Relaxed structures from a DFT study of the midpoint of the slip by 1/6[11-2] on (111) in Al (Fm-3m)

They can include metastable forms and reference structures, such as a clean host or a free molecule. Learned potentials proposed many of the starting structures, and made any amorphous part.

The alloy (Al72), relaxed in r2SCAN with the slip held at 50% of its length:
72
Lattice="8.4746 -4.8928 0 0 9.7857 0 -0.7062 0.4077 13.9617" pbc="T T T"
Al 6.356 -3.67 1.285
Al 2.119 -1.223 1.285
Al 4.944 -1.223 1.285
Al 7.768 -1.223 1.285
Al 0.706 1.223 1.285
Al 3.531 1.223 1.285
Al 6.356 1.223 1.285
Al 2.119 3.67 1.285
Al 4.944 3.67 1.285
Al 7.768 3.67 1.285
Al 0.706 6.116 1.285
Al 3.531 6.116 1.285
Al 4.944 -2.854 3.603
Al 7.768 -2.854 3.603
Al 0.706 -0.408 3.603
Al 3.531 -0.408 3.603
Al 6.356 -0.408 3.603
Al 2.119 2.039 3.603
Al 4.944 2.039 3.603
Al 7.768 2.039 3.603
Al 0.706 4.485 3.603
Al 3.531 4.485 3.603
Al 6.356 4.485 3.603
Al 2.119 6.932 3.603
Al 7.768 -4.485 5.914
Al 3.531 -2.039 5.914
Al 6.356 -2.039 5.914
Al 2.119 0.408 5.914
Al 4.944 0.408 5.914
Al 7.768 0.408 5.914
Al 0.706 2.854 5.914
Al 3.531 2.854 5.914
Al 6.356 2.854 5.914
Al 2.119 5.301 5.914
Al 4.944 5.301 5.914
Al 0.706 7.747 5.914
Al 6.356 -3.67 8.225
Al 2.119 -1.223 8.225
Al 4.944 -1.223 8.225
Al 7.768 -1.223 8.225
Al 0.706 1.223 8.225
Al 3.531 1.223 8.225
Al 6.356 1.223 8.225
Al 2.119 3.67 8.225
Al 4.944 3.67 8.225
Al 7.768 3.67 8.225
Al 0.706 6.116 8.225
Al 3.531 6.116 8.225
Al 4.944 -2.854 10.536
Al 7.768 -2.854 10.536
Al 0.706 -0.408 10.536
Al 3.531 -0.408 10.536
Al 6.356 -0.408 10.536
Al 2.119 2.039 10.536
Al 4.944 2.039 10.536
Al 7.768 2.039 10.536
Al 0.706 4.485 10.536
Al 3.531 4.485 10.536
Al 6.356 4.485 10.536
Al 2.119 6.932 10.536
Al 7.768 -4.485 12.854
Al 3.531 -2.039 12.854
Al 6.356 -2.039 12.854
Al 2.119 0.408 12.854
Al 4.944 0.408 12.854
Al 7.768 0.408 12.854
Al 0.706 2.854 12.854
Al 3.531 2.854 12.854
Al 6.356 2.854 12.854
Al 2.119 5.301 12.854
Al 4.944 5.301 12.854
Al 0.706 7.747 12.854
